Relaxed structures: P-3m1 HfS2(0001) on I-42m Cu2HgSiTe4(001)

10 cells of HfS2(0001) on 3 of Cu2HgSiTe4(001), with [1-100] along [100]; the film is strained by +1.2% and −2.6% in the plane and +0.8% along its normal. The learned potential PET-MAD placed the film on the substrate, for up to three pairs of terminations. DFT then relaxed up to 6 Å on each side of the interface, with the rest of the substrate held and the rest of the film rigid, and the same atoms of each slab alone.

The interface (24 Cu, 40 Hf, 12 Hg, 80 S, 12 Si and 48 Te atoms), relaxed in r2SCAN+rVV10:
216
Lattice="6.1213 0 0 0 18.3639 0 0 0 60.48" pbc="T T F"
Cu 3.059 0.046 7.896
Te 4.968 1.529 7.924
Te 1.196 4.625 7.924
Cu 3.059 6.167 7.896
Te 4.968 7.65 7.924
Te 1.196 10.746 7.924
Cu 3.059 12.289 7.896
Te 4.968 13.772 7.924
Te 1.196 16.867 7.924
Hg 3.053 3.045 9.421
Hg 3.053 9.167 9.421
Hg 3.053 15.288 9.421
Si 6.12 -0.002 9.587
Si 6.12 6.12 9.587
Si 6.12 12.241 9.587
Te 1.426 1.411 11.148
Te 4.687 4.707 11.14
Te 1.426 7.532 11.148
Te 4.687 10.828 11.14
Te 1.426 13.653 11.148
Te 4.687 16.949 11.14
Cu 3.061 0 12.493
Cu 0 3.061 12.493
Cu 3.061 6.121 12.493
Cu 0 9.182 12.493
Cu 3.061 12.243 12.493
Cu 0 15.303 12.493
Te 4.463 1.658 13.843
Te 1.659 4.463 13.843
Te 4.463 7.78 13.843
Te 1.659 10.584 13.843
Te 4.463 13.901 13.843
Te 1.659 16.705 13.843
Hg 0 0 15.441
Si 3.061 3.061 15.441
Hg 0 6.121 15.441
Si 3.061 9.182 15.441
Hg 0 12.243 15.441
Si 3.061 15.303 15.441
Te 1.659 1.658 17.039
Te 4.463 4.463 17.039
Te 1.659 7.78 17.039
Te 4.463 10.584 17.039
Te 1.659 13.901 17.039
Te 4.463 16.705 17.039
Cu 3.061 0 18.389
Cu 0 3.061 18.389
Cu 3.061 6.121 18.389
Cu 0 9.182 18.389
Cu 3.061 12.243 18.389
Cu 0 15.303 18.389
Te 4.719 1.402 19.74
Te 1.402 4.719 19.74
Te 4.719 7.523 19.74
Te 1.402 10.84 19.74
Te 4.719 13.645 19.74
Te 1.402 16.962 19.74
Si 0 0 21.338
Hg 3.061 3.061 21.338
Si 0 6.121 21.338
Hg 3.061 9.182 21.338
Si 0 12.243 21.338
Hg 3.061 15.303 21.338
Te 1.402 1.402 22.935
Te 4.719 4.719 22.935
Te 1.402 7.523 22.935
Te 4.719 10.84 22.935
Te 1.402 13.645 22.935
Te 4.719 16.962 22.935
Cu 3.061 0 24.286
Cu 0 3.061 24.286
Cu 3.061 6.121 24.286
Cu 0 9.182 24.286
Cu 3.061 12.243 24.286
Cu 0 15.303 24.286
Te 4.497 1.637 25.622
Te 1.648 4.477 25.642
Te 4.495 7.749 25.636
Te 1.634 10.606 25.623
Te 4.472 13.888 25.624
Te 1.616 16.731 25.618
Si 3.084 3.057 27.19
Si 3.062 9.184 27.172
Si 3.028 15.296 27.17
Hg 0.009 12.259 27.326
Hg 6.114 -0.002 27.351
Hg 6.109 6.093 27.36
Te 1.881 1.528 28.799
Te 1.808 7.708 28.805
Te 4.317 10.676 28.792
Te 1.725 13.892 28.84
Te 4.239 16.806 28.786
Te 4.397 4.438 28.875
Cu 6.026 2.73 29.734
Cu 6.103 9.17 29.683
Cu 0.072 15.564 29.719
S 6.016 1.815 31.883
S 6.069 16.409 31.892
S 3.002 18.287 31.934
S 2.965 3.624 31.988
S 6.035 5.458 31.984
S 2.988 7.272 32.033
S 6.04 9.099 31.976
S 2.986 10.931 32.015
S 6.047 12.761 31.965
S 3.013 14.602 31.991
Hf 0.933 18.29 33.339
Hf 3.96 1.774 33.396
Hf 0.918 3.614 33.434
Hf 3.998 12.775 33.448
Hf 0.951 14.603 33.428
Hf 3.99 16.45 33.417
Hf 3.982 5.438 33.468
Hf 0.932 7.265 33.477
Hf 3.976 9.108 33.48
Hf 0.933 10.951 33.453
S 1.898 1.734 34.831
S 1.923 16.482 34.833
S 5.012 18.296 34.811
S 4.976 3.572 34.878
S 1.91 5.417 34.909
S 4.99 7.269 34.917
S 1.91 9.111 34.91
S 4.996 10.946 34.904
S 1.927 12.79 34.892
S 5.008 14.634 34.87
S 5.964 1.762 37.878
S 2.903 3.598 37.878
S 5.964 5.434 37.878
S 2.903 7.271 37.878
S 5.964 9.107 37.878
S 2.903 10.944 37.878
S 5.964 12.78 37.878
S 2.903 14.616 37.878
S 5.964 16.453 37.878
S 2.903 18.289 37.878
Hf 3.908 1.762 39.326
Hf 0.847 3.599 39.326
Hf 3.908 5.435 39.326
Hf 0.847 7.272 39.326
Hf 3.908 9.108 39.326
Hf 0.847 10.944 39.326
Hf 3.908 12.781 39.326
Hf 0.847 14.617 39.326
Hf 3.908 16.454 39.326
Hf 0.847 18.29 39.326
S 1.846 1.763 40.774
S 4.907 3.599 40.774
S 1.846 5.435 40.774
S 4.907 7.272 40.774
S 1.846 9.108 40.774
S 4.907 10.945 40.774
S 1.846 12.781 40.774
S 4.907 14.617 40.774
S 1.846 16.454 40.774
S 4.907 18.29 40.774
S 5.964 1.762 43.812
S 2.903 3.598 43.812
S 5.964 5.434 43.812
S 2.903 7.271 43.812
S 5.964 9.107 43.812
S 2.903 10.944 43.812
S 5.964 12.78 43.812
S 2.903 14.616 43.812
S 5.964 16.453 43.812
S 2.903 18.289 43.812
Hf 3.908 1.762 45.261
Hf 0.847 3.599 45.261
Hf 3.908 5.435 45.261
Hf 0.847 7.272 45.261
Hf 3.908 9.108 45.261
Hf 0.847 10.944 45.261
Hf 3.908 12.781 45.261
Hf 0.847 14.617 45.261
Hf 3.908 16.454 45.261
Hf 0.847 18.29 45.261
S 1.846 1.763 46.709
S 4.907 3.599 46.709
S 1.846 5.435 46.709
S 4.907 7.272 46.709
S 1.846 9.108 46.709
S 4.907 10.945 46.709
S 1.846 12.781 46.709
S 4.907 14.617 46.709
S 1.846 16.454 46.709
S 4.907 18.29 46.709
S 5.9 1.758 49.718
S 2.84 3.595 49.718
S 5.9 5.431 49.718
S 2.84 7.268 49.718
S 5.9 9.104 49.718
S 2.84 10.94 49.718
S 5.9 12.777 49.718
S 2.84 14.613 49.718
S 5.9 16.45 49.718
S 2.84 18.286 49.718
Hf 3.843 1.753 51.165
Hf 0.782 3.59 51.165
Hf 3.843 5.426 51.165
Hf 0.782 7.262 51.165
Hf 3.843 9.099 51.165
Hf 0.782 10.935 51.165
Hf 3.843 12.771 51.165
Hf 0.782 14.608 51.165
Hf 3.843 16.444 51.165
Hf 0.782 18.281 51.165
S 1.784 1.759 52.615
S 4.845 3.596 52.615
S 1.784 5.432 52.615
S 4.845 7.268 52.615
S 1.784 9.105 52.615
S 4.845 10.941 52.615
S 1.784 12.778 52.615
S 4.845 14.614 52.615
S 1.784 16.451 52.615
S 4.845 18.287 52.615

The strained slab of P-3m1 HfS2(0001) alone (40 Hf and 80 S atoms), relaxed in r2SCAN+rVV10:
120
Lattice="6.1213 0 0 0 18.3639 0 0 0 34.56" pbc="T T F"
S 6.048 1.764 6.965
S 2.988 3.601 6.965
S 6.048 5.438 6.965
S 2.987 7.273 6.965
S 6.049 9.111 6.966
S 2.987 10.947 6.966
S 6.048 12.783 6.966
S 2.988 14.618 6.965
S 6.048 16.456 6.965
S 2.988 18.291 6.965
Hf 3.99 1.762 8.413
Hf 0.93 3.6 8.412
Hf 3.992 5.435 8.415
Hf 0.93 7.273 8.415
Hf 3.99 9.107 8.412
Hf 0.93 10.946 8.416
Hf 3.99 12.78 8.417
Hf 0.929 14.619 8.413
Hf 3.991 16.453 8.414
Hf 0.93 18.291 8.415
S 1.931 1.766 9.86
S 4.992 3.602 9.859
S 1.931 5.438 9.86
S 4.992 7.275 9.86
S 1.931 9.112 9.86
S 4.991 10.947 9.861
S 1.93 12.785 9.861
S 4.991 14.621 9.861
S 1.931 16.457 9.86
S 4.991 18.294 9.86
S 5.959 1.758 12.859
S 2.899 3.595 12.859
S 5.959 5.431 12.859
S 2.899 7.267 12.859
S 5.959 9.104 12.859
S 2.899 10.94 12.859
S 5.959 12.777 12.859
S 2.899 14.613 12.859
S 5.959 16.449 12.859
S 2.899 18.286 12.859
Hf 3.903 1.759 14.307
Hf 0.842 3.595 14.307
Hf 3.903 5.432 14.307
Hf 0.842 7.268 14.307
Hf 3.903 9.104 14.307
Hf 0.842 10.941 14.307
Hf 3.903 12.777 14.307
Hf 0.842 14.614 14.307
Hf 3.903 16.45 14.307
Hf 0.842 18.286 14.307
S 1.842 1.759 15.755
S 4.902 3.595 15.755
S 1.842 5.432 15.755
S 4.902 7.268 15.755
S 1.842 9.105 15.755
S 4.902 10.941 15.755
S 1.842 12.777 15.755
S 4.902 14.614 15.755
S 1.842 16.45 15.755
S 4.902 18.287 15.755
S 5.959 1.758 18.793
S 2.899 3.595 18.793
S 5.959 5.431 18.793
S 2.899 7.267 18.793
S 5.959 9.104 18.793
S 2.899 10.94 18.793
S 5.959 12.777 18.793
S 2.899 14.613 18.793
S 5.959 16.449 18.793
S 2.899 18.286 18.793
Hf 3.903 1.759 20.241
Hf 0.842 3.595 20.241
Hf 3.903 5.432 20.241
Hf 0.842 7.268 20.241
Hf 3.903 9.104 20.241
Hf 0.842 10.941 20.241
Hf 3.903 12.777 20.241
Hf 0.842 14.614 20.241
Hf 3.903 16.45 20.241
Hf 0.842 18.286 20.241
S 1.842 1.759 21.689
S 4.902 3.595 21.689
S 1.842 5.432 21.689
S 4.902 7.268 21.689
S 1.842 9.105 21.689
S 4.902 10.941 21.689
S 1.842 12.777 21.689
S 4.902 14.614 21.689
S 1.842 16.45 21.689
S 4.902 18.287 21.689
S 5.896 1.755 24.699
S 2.835 3.591 24.699
S 5.896 5.428 24.699
S 2.835 7.264 24.699
S 5.896 9.1 24.699
S 2.835 10.937 24.699
S 5.896 12.773 24.699
S 2.835 14.61 24.699
S 5.896 16.446 24.699
S 2.835 18.282 24.699
Hf 3.838 1.749 26.146
Hf 0.778 3.586 26.146
Hf 3.838 5.422 26.146
Hf 0.778 7.259 26.146
Hf 3.838 9.095 26.146
Hf 0.778 10.931 26.146
Hf 3.838 12.768 26.146
Hf 0.778 14.604 26.146
Hf 3.838 16.441 26.146
Hf 0.778 18.277 26.146
S 1.779 1.756 27.595
S 4.84 3.592 27.595
S 1.779 5.428 27.595
S 4.84 7.265 27.595
S 1.779 9.101 27.595
S 4.84 10.938 27.595
S 1.779 12.774 27.595
S 4.84 14.61 27.595
S 1.779 16.447 27.595
S 4.84 18.283 27.595
